Relaxed structures from a DFT study of Sc on Ru's site at the coherent twin boundary on (10-11) in Ru (P63/mmc)

They can include metastable forms and reference structures, such as a clean host or a free molecule. Learned potentials proposed many of the starting structures, and made any amorphous part.

A guest at one site (Ru251Sc), relaxed in r2SCAN:
252
Lattice="0 -9.7272 0 9.465 4.8636 0 0 0 37.0777" pbc="T T T"
Ru 0.013 -4.665 0.807
Ru 5.396 -4.665 0.807
Ru 8.108 -4.656 0.799
Ru 2.704 -4.579 0.808
Ru 1.327 0.166 0.789
Ru 4.081 0.166 0.789
Ru 6.766 0.207 0.799
Sc 2.704 -7.263 1.145
Ru 6.76 -2.411 1.147
Ru 9.417 -2.401 1.139
Ru 5.456 2.463 1.139
Ru 8.114 2.453 1.147
Ru 1.338 -2.405 1.151
Ru 4.071 -2.405 1.151
Ru 2.704 -0.892 2.846
Ru 6.766 -5.763 2.86
Ru 1.329 -5.731 2.898
Ru 4.079 -5.731 2.898
Ru 0.002 -0.919 2.854
Ru 5.406 -0.919 2.854
Ru 8.108 -0.899 2.86
Ru 1.334 -8.408 3.246
Ru 2.704 -3.538 3.198
Ru 5.415 -3.513 3.209
Ru 8.119 -3.525 3.201
Ru 4.074 1.319 3.246
Ru 6.754 1.339 3.201
Ru 9.459 1.351 3.209
Ru -0.001 -6.9 4.934
Ru 2.704 -6.902 4.914
Ru 5.409 -6.9 4.934
Ru 1.351 -2.038 4.93
Ru 4.057 -2.038 4.93
Ru 6.766 -2.037 4.933
Ru 8.107 2.826 4.933
Ru 9.46 -4.653 5.246
Ru 2.704 0.197 5.24
Ru 5.414 0.211 5.246
Ru 6.758 -4.656 5.253
Ru 1.353 -4.645 5.266
Ru 4.055 -4.645 5.266
Ru 8.115 0.207 5.253
Ru 1.352 -8.027 6.95
Ru 2.704 -3.17 6.947
Ru 5.41 -3.164 6.949
Ru 4.056 1.7 6.95
Ru 9.464 1.7 6.949
Ru 8.108 -3.166 6.952
Ru 6.765 1.697 6.952
Ru 2.704 -5.754 7.333
Ru 5.411 -5.743 7.341
Ru 1.351 -0.875 7.345
Ru 4.058 -0.875 7.345
Ru 6.759 -0.876 7.34
Ru 9.463 -0.879 7.341
Ru 8.114 3.987 7.34
Ru 0.001 -9.178 9.224
Ru 1.353 -6.939 9.226
Ru 4.056 -6.939 9.226
Ru 1.353 -4.315 9.227
Ru 4.056 -4.315 9.227
Ru 6.761 -4.314 9.225
Ru -0.001 -2.074 9.224
Ru 2.704 -2.074 9.223
Ru 5.409 -2.074 9.224
Ru 8.112 -2.076 9.226
Ru 2.704 0.547 9.222
Ru 5.408 0.549 9.224
Ru 8.112 0.549 9.225
Ru 6.761 2.788 9.226
Ru 0 -5.746 11.111
Ru 2.704 -5.744 11.108
Ru 5.409 -5.746 11.111
Ru 1.353 -0.882 11.111
Ru 4.056 -0.882 11.111
Ru 6.761 -0.882 11.11
Ru 8.112 3.981 11.11
Ru 1.352 -8.032 11.501
Ru 0 -3.168 11.499
Ru 2.704 -3.167 11.499
Ru 5.408 -3.168 11.499
Ru 8.113 -3.168 11.501
Ru 4.057 1.695 11.501
Ru 6.76 1.696 11.501
Ru 0 -9.522 13.198
Ru 1.352 -4.659 13.199
Ru 4.056 -4.659 13.199
Ru 6.76 -4.659 13.198
Ru 2.704 0.206 13.197
Ru 5.409 0.205 13.198
Ru 8.113 0.205 13.198
Ru 0 -6.905 13.519
Ru 2.704 -6.905 13.518
Ru 5.408 -6.905 13.519
Ru 1.352 -2.041 13.519
Ru 4.057 -2.041 13.519
Ru 6.761 -2.041 13.519
Ru 8.113 2.822 13.519
Ru 1.352 -8.391 15.238
Ru 0 -3.528 15.238
Ru 2.704 -3.528 15.238
Ru 5.408 -3.528 15.238
Ru 8.113 -3.528 15.238
Ru 4.056 1.336 15.238
Ru 6.761 1.336 15.238
Ru 1.352 -5.77 15.585
Ru 4.057 -5.77 15.585
Ru 6.761 -5.77 15.584
Ru 0 -0.906 15.584
Ru 2.704 -0.907 15.584
Ru 5.408 -0.906 15.584
Ru 8.113 -0.906 15.584
Ru 0 -7.266 17.29
Ru 2.704 -7.265 17.29
Ru 1.352 -2.402 17.29
Ru 4.057 -2.402 17.29
Ru 6.761 -2.402 17.29
Ru 5.408 2.462 17.29
Ru 8.113 2.462 17.29
Ru 0 -4.647 17.631
Ru 2.704 -4.646 17.631
Ru 5.409 -4.647 17.631
Ru 8.113 -4.647 17.631
Ru 1.352 0.217 17.631
Ru 4.056 0.217 17.631
Ru 6.761 0.217 17.631
Ru 1.352 -6.138 19.343
Ru 4.057 -6.138 19.343
Ru 6.761 -6.137 19.343
Ru 0 -1.274 19.343
Ru 2.704 -1.274 19.343
Ru 5.408 -1.274 19.343
Ru 8.113 -1.274 19.343
Ru 0 -8.382 19.684
Ru 1.352 -3.518 19.684
Ru 4.056 -3.518 19.684
Ru 6.761 -3.519 19.684
Ru 2.704 1.345 19.684
Ru 5.409 1.345 19.684
Ru 8.113 1.345 19.684
Ru 0 -5.014 21.39
Ru 2.704 -5.014 21.39
Ru 5.409 -5.014 21.39
Ru 8.113 -5.014 21.39
Ru 1.352 -0.151 21.39
Ru 4.056 -0.151 21.39
Ru 6.761 -0.15 21.39
Ru 1.352 -7.256 21.736
Ru 4.056 -7.256 21.736
Ru 0 -2.393 21.736
Ru 2.704 -2.393 21.736
Ru 5.409 -2.393 21.736
Ru 8.113 -2.393 21.736
Ru 6.761 2.471 21.736
Ru 0 -8.743 23.455
Ru 1.352 -3.879 23.455
Ru 4.056 -3.879 23.455
Ru 6.761 -3.879 23.455
Ru 2.704 0.984 23.456
Ru 5.408 0.984 23.455
Ru 8.113 0.984 23.455
Ru 0 -6.126 23.776
Ru 2.704 -6.126 23.776
Ru 5.409 -6.126 23.776
Ru 1.352 -1.262 23.776
Ru 4.056 -1.262 23.776
Ru 6.761 -1.262 23.776
Ru 8.113 3.602 23.776
Ru 1.352 -7.616 25.474
Ru 4.056 -7.616 25.474
Ru 0 -2.753 25.474
Ru 2.704 -2.752 25.474
Ru 5.409 -2.753 25.474
Ru 8.113 -2.752 25.474
Ru 6.76 2.111 25.474
Ru 1.353 -5.038 25.864
Ru 4.056 -5.038 25.864
Ru 6.761 -5.038 25.864
Ru 0 -0.176 25.864
Ru 2.704 -0.175 25.864
Ru 5.409 -0.176 25.864
Ru 8.113 -0.175 25.864
Ru 1.352 -8.709 27.749
Ru 2.704 -6.468 27.747
Ru 0 -3.845 27.75
Ru 2.704 -3.846 27.748
Ru 5.408 -3.845 27.75
Ru 8.112 -3.846 27.748
Ru 1.353 -1.606 27.748
Ru 4.056 -1.606 27.748
Ru 6.761 -1.605 27.747
Ru 4.057 1.018 27.749
Ru 6.762 1.018 27.748
Ru 8.113 3.258 27.747
Ru 5.41 -6.47 27.751
Ru 9.463 -1.606 27.751
Ru 1.352 -5.041 29.633
Ru 4.057 -5.041 29.633
Ru 6.761 -5.041 29.634
Ru 0 -0.175 29.635
Ru 2.704 -0.178 29.633
Ru 5.409 -0.175 29.635
Ru 8.112 -0.177 29.634
Ru 1.352 -7.619 30.025
Ru 4.057 -7.619 30.025
Ru 0 -2.756 30.027
Ru 2.704 -2.757 30.023
Ru 5.408 -2.756 30.027
Ru 8.113 -2.752 30.021
Ru 6.76 2.111 30.021
Ru 2.704 -6.13 31.724
Ru 5.41 -6.127 31.72
Ru 1.352 -1.266 31.718
Ru 4.056 -1.266 31.718
Ru 6.763 -1.267 31.725
Ru 9.464 -1.264 31.72
Ru 8.11 3.596 31.725
Ru 1.35 -3.883 32.039
Ru 4.058 -3.883 32.039
Ru 6.758 -3.882 32.046
Ru 9.461 -3.883 32.042
Ru 2.704 0.984 32.044
Ru 5.413 0.981 32.042
Ru 8.115 0.982 32.046
Ru 1.349 -7.268 33.757
Ru 4.059 -7.268 33.757
Ru 2.704 -2.396 33.766
Ru 5.41 -2.391 33.766
Ru 8.111 -2.396 33.765
Ru 6.763 2.468 33.765
Ru 9.464 2.473 33.766
Ru 0.005 -5.018 34.109
Ru 2.704 -5.009 34.123
Ru 5.404 -5.018 34.109
Ru 8.117 -5.013 34.111
Ru 1.34 -0.167 34.101
Ru 4.069 -0.167 34.101
Ru 6.757 -0.149 34.111
Ru 0.012 -8.384 35.831
Ru 1.348 -3.516 35.824
Ru 4.061 -3.516 35.824
Ru 6.763 -3.526 35.821
Ru 2.704 1.309 35.77
Ru 5.397 1.343 35.831
Ru 8.111 1.338 35.821
Ru 1.324 -6.126 36.127
Ru 4.084 -6.126 36.127
Ru 5.415 -1.285 36.148
Ru 9.458 3.579 36.148
Ru 6.755 -6.145 36.161
Ru 2.704 -1.263 36.173
Ru 8.119 -1.281 36.161

A guest at one site (Ru251Sc), relaxed in r2SCAN:
252
Lattice="0 -9.7272 0 9.465 4.8636 0 0 0 37.0777" pbc="T T T"
Ru 2.719 -4.645 0.799
Ru 5.407 -4.639 0.802
Ru 8.066 -4.649 0.81
Sc 1.352 0.215 0.803
Ru 4.103 0.214 0.81
Ru 6.762 0.224 0.802
Ru 9.45 0.218 0.799
Ru 1.352 -2.468 1.142
Ru 4.043 -2.386 1.143
Ru 8.126 2.478 1.143
Ru 2.73 -7.217 1.161
Ru 6.757 -2.393 1.15
Ru 9.44 -2.353 1.161
Ru 5.412 2.47 1.15
Ru 1.352 -5.782 2.846
Ru 4.062 -5.762 2.873
Ru 6.766 -5.765 2.859
Ru 2.733 -0.921 2.895
Ru 5.404 -0.901 2.859
Ru 8.107 -0.898 2.873
Ru 9.436 3.943 2.895
Ru 2.708 -3.532 3.202
Ru 5.411 -3.522 3.205
Ru 8.125 -3.529 3.195
Ru 4.045 1.335 3.195
Ru 6.758 1.341 3.205
Ru 9.461 1.331 3.202
Ru 1.352 -8.357 3.256
Ru 2.717 -6.891 4.94
Ru 5.403 -6.907 4.928
Ru 1.352 -2.048 4.917
Ru 4.051 -2.039 4.93
Ru 6.766 -2.043 4.928
Ru 9.452 -2.027 4.94
Ru 8.119 2.825 4.93
Ru 1.352 -4.658 5.248
Ru 4.058 -4.662 5.248
Ru 6.758 -4.657 5.249
Ru 5.411 0.206 5.249
Ru 8.111 0.202 5.248
Ru 9.463 -4.649 5.257
Ru 2.706 0.215 5.257
Ru 1.352 -8.031 6.949
Ru 5.406 -3.165 6.945
Ru 6.763 1.698 6.945
Ru 2.706 -3.165 6.954
Ru 8.108 -3.167 6.95
Ru 4.061 1.697 6.95
Ru 9.463 1.698 6.954
Ru 0 -5.742 7.344
Ru 2.704 -5.742 7.344
Ru 5.411 -5.741 7.338
Ru 1.352 -0.879 7.339
Ru 4.058 -0.884 7.341
Ru 6.759 -0.878 7.338
Ru 8.111 3.98 7.341
Ru 0 -9.177 9.225
Ru 1.352 -6.937 9.224
Ru 4.057 -6.939 9.224
Ru 1.352 -4.313 9.229
Ru 4.056 -4.313 9.22
Ru 6.762 -4.316 9.23
Ru 0 -2.074 9.226
Ru 2.704 -2.074 9.226
Ru 5.411 -2.075 9.224
Ru 8.112 -2.075 9.224
Ru 2.704 0.55 9.225
Ru 5.408 0.547 9.23
Ru 8.113 0.55 9.22
Ru 6.758 2.788 9.224
Ru 0 -5.746 11.111
Ru 2.705 -5.746 11.111
Ru 5.409 -5.747 11.111
Ru 1.352 -0.882 11.11
Ru 4.057 -0.881 11.109
Ru 6.761 -0.883 11.111
Ru 8.112 3.983 11.109
Ru 1.352 -8.031 11.5
Ru 0 -3.167 11.5
Ru 2.704 -3.167 11.5
Ru 5.408 -3.169 11.5
Ru 8.113 -3.167 11.5
Ru 4.056 1.697 11.5
Ru 6.761 1.694 11.5
Ru 0 -9.522 13.198
Ru 1.352 -4.658 13.198
Ru 4.056 -4.658 13.198
Ru 6.76 -4.658 13.198
Ru 2.705 0.205 13.198
Ru 5.409 0.205 13.198
Ru 8.113 0.205 13.198
Ru 0 -6.905 13.519
Ru 2.704 -6.905 13.519
Ru 5.409 -6.905 13.519
Ru 1.352 -2.041 13.518
Ru 4.057 -2.041 13.518
Ru 6.761 -2.041 13.519
Ru 8.113 2.823 13.518
Ru 1.352 -8.392 15.238
Ru 0 -3.528 15.238
Ru 2.704 -3.528 15.238
Ru 5.409 -3.528 15.238
Ru 8.113 -3.527 15.237
Ru 4.056 1.336 15.237
Ru 6.761 1.336 15.238
Ru 1.352 -5.77 15.584
Ru 4.057 -5.77 15.584
Ru 6.761 -5.77 15.584
Ru 0 -0.906 15.584
Ru 2.704 -0.906 15.584
Ru 5.409 -0.906 15.584
Ru 8.113 -0.906 15.584
Ru 0 -7.266 17.29
Ru 2.704 -7.266 17.29
Ru 1.352 -2.402 17.29
Ru 4.056 -2.402 17.29
Ru 6.761 -2.402 17.29
Ru 5.409 2.461 17.29
Ru 8.113 2.462 17.29
Ru 0 -4.646 17.631
Ru 2.704 -4.646 17.631
Ru 5.408 -4.647 17.631
Ru 8.113 -4.646 17.631
Ru 1.352 0.217 17.631
Ru 4.056 0.217 17.631
Ru 6.761 0.217 17.631
Ru 1.352 -6.138 19.343
Ru 4.056 -6.137 19.343
Ru 6.761 -6.138 19.343
Ru 0 -1.274 19.343
Ru 2.704 -1.274 19.343
Ru 5.408 -1.274 19.343
Ru 8.113 -1.274 19.343
Ru 0 -8.382 19.684
Ru 1.352 -3.518 19.684
Ru 4.056 -3.519 19.684
Ru 6.761 -3.518 19.684
Ru 2.704 1.345 19.684
Ru 5.409 1.345 19.684
Ru 8.113 1.345 19.684
Ru 0 -5.014 21.389
Ru 2.704 -5.014 21.389
Ru 5.409 -5.014 21.39
Ru 8.113 -5.014 21.39
Ru 1.352 -0.151 21.39
Ru 4.056 -0.15 21.39
Ru 6.761 -0.151 21.39
Ru 1.352 -7.256 21.736
Ru 4.056 -7.256 21.736
Ru 0 -2.393 21.736
Ru 2.704 -2.393 21.736
Ru 5.409 -2.393 21.736
Ru 8.113 -2.393 21.736
Ru 6.761 2.471 21.736
Ru 0 -8.743 23.455
Ru 1.352 -3.879 23.455
Ru 4.056 -3.879 23.455
Ru 6.761 -3.879 23.455
Ru 2.704 0.984 23.455
Ru 5.409 0.984 23.455
Ru 8.113 0.984 23.455
Ru 0 -6.126 23.776
Ru 2.704 -6.126 23.776
Ru 5.409 -6.125 23.776
Ru 1.352 -1.262 23.776
Ru 4.057 -1.262 23.776
Ru 6.761 -1.262 23.776
Ru 8.113 3.601 23.776
Ru 1.352 -7.616 25.474
Ru 4.057 -7.617 25.474
Ru 0 -2.753 25.474
Ru 2.704 -2.753 25.474
Ru 5.408 -2.752 25.474
Ru 8.113 -2.753 25.474
Ru 6.761 2.111 25.474
Ru 1.352 -5.038 25.864
Ru 4.056 -5.039 25.864
Ru 6.76 -5.039 25.863
Ru 0.001 -0.175 25.864
Ru 2.704 -0.175 25.864
Ru 5.409 -0.175 25.863
Ru 8.113 -0.175 25.864
Ru 1.352 -8.709 27.749
Ru -0.001 -6.47 27.749
Ru 2.705 -6.47 27.749
Ru 5.409 -6.469 27.748
Ru 0 -3.845 27.749
Ru 2.704 -3.845 27.749
Ru 5.408 -3.845 27.748
Ru 8.112 -3.846 27.749
Ru 1.352 -1.605 27.75
Ru 4.055 -1.606 27.746
Ru 6.761 -1.605 27.748
Ru 4.057 1.017 27.749
Ru 6.761 1.018 27.748
Ru 8.114 3.257 27.746
Ru 1.352 -5.041 29.635
Ru 4.056 -5.042 29.635
Ru 6.761 -5.04 29.632
Ru 0 -0.177 29.634
Ru 2.704 -0.177 29.634
Ru 5.408 -0.176 29.632
Ru 8.113 -0.178 29.635
Ru 1.352 -7.617 30.026
Ru 4.055 -7.621 30.026
Ru 0.001 -2.755 30.025
Ru 2.704 -2.755 30.025
Ru 5.411 -2.757 30.024
Ru 8.114 -2.757 30.026
Ru 6.759 2.107 30.024
Ru -0.001 -6.131 31.717
Ru 2.705 -6.131 31.717
Ru 5.407 -6.132 31.723
Ru 1.352 -1.26 31.728
Ru 4.059 -1.268 31.721
Ru 6.763 -1.268 31.723
Ru 8.111 3.596 31.721
Ru 0 -8.75 32.043
Ru 1.352 -3.879 32.044
Ru 4.057 -3.885 32.042
Ru 6.758 -3.884 32.041
Ru 2.705 0.978 32.043
Ru 5.412 0.98 32.041
Ru 8.112 0.978 32.042
Ru 0.001 -2.406 33.747
Ru 2.703 -2.406 33.747
Ru 1.352 -7.251 33.775
Ru 4.06 -7.264 33.768
Ru 5.406 -2.397 33.762
Ru 8.109 -2.401 33.768
Ru 6.764 2.466 33.762
Ru -0.001 -5.018 34.111
Ru 2.705 -5.018 34.111
Ru 5.414 -5.02 34.107
Ru 8.112 -5.022 34.106
Ru 1.352 -0.157 34.126
Ru 4.057 -0.158 34.106
Ru 6.755 -0.156 34.107
Ru 1.352 -3.512 35.83
Ru 4.062 -3.535 35.818
Ru 6.768 -3.523 35.825
Ru 9.445 -3.504 35.779
Ru 5.401 1.34 35.825
Ru 8.107 1.329 35.818
Ru 2.724 1.359 35.779
Ru 2.728 -1.318 36.124
Ru 9.442 3.545 36.124
Ru 1.352 -6.154 36.175
Ru 4.054 -6.127 36.167
Ru 6.756 -6.147 36.162
Ru 5.414 -1.284 36.162
Ru 8.115 -1.263 36.167
